Relaxed surfaces of Ge7Pd7Mg5Li17Te4 (R3m)

Miller indices refer to the conventional cell with roughly a = 4.4 Å, c = 120.5 Å. A slab's termination, or an adsorbate's site, needn't be the most stable one. Unless it was free, the lattice is the bulk crystal's, which may come from another functional.

A (0001) slab (7 Ge, 17 Li, 5 Mg, 7 Pd and 4 Te atoms), relaxed in r2SCAN+rVV10 with the first 32 atoms held:
40
Lattice="4.3734 0 0 -2.1867 3.7875 0 0 0 52.879" pbc="T T F"
Ge 0 2.525 12.028
Pd 0 0 12.622
Mg 2.187 1.262 13.603
Li 0 2.525 14.65
Ge 0 0 15.461
Pd 2.187 1.262 16.301
Mg 0 2.525 17.283
Li 0 0 18.305
Ge 2.187 1.262 18.994
Pd 0 2.525 19.914
Li 0 0 20.835
Li 2.187 1.262 21.534
Ge 0 2.525 22.516
Pd 0 0 23.437
Mg 2.187 1.262 24.253
Li 0 2.525 25.203
Ge 0 0 26.104
Pd 2.187 1.262 26.951
Mg 0 2.525 27.891
Li 0 0 28.793
Ge 2.187 1.262 29.658
Pd 0 2.525 30.574
Mg 0 0 31.46
Li 2.187 1.262 32.423
Ge 0 2.525 33.259
Pd 0 0 34.042
Li 2.187 1.262 34.911
Li 0 2.525 35.874
Te 0 0 36.995
Li 2.187 1.262 38.1
Li 0 0 39.882
Te 2.187 1.262 40.869
Li 0 0 7.322
Te 2.187 1.262 8.101
Li 0 2.525 9.197
Li 2.187 1.262 10.846
Li 0 2.525 41.897
Li 2.187 1.262 43.67
Te 0 2.525 44.72
Li 0 0 45.513
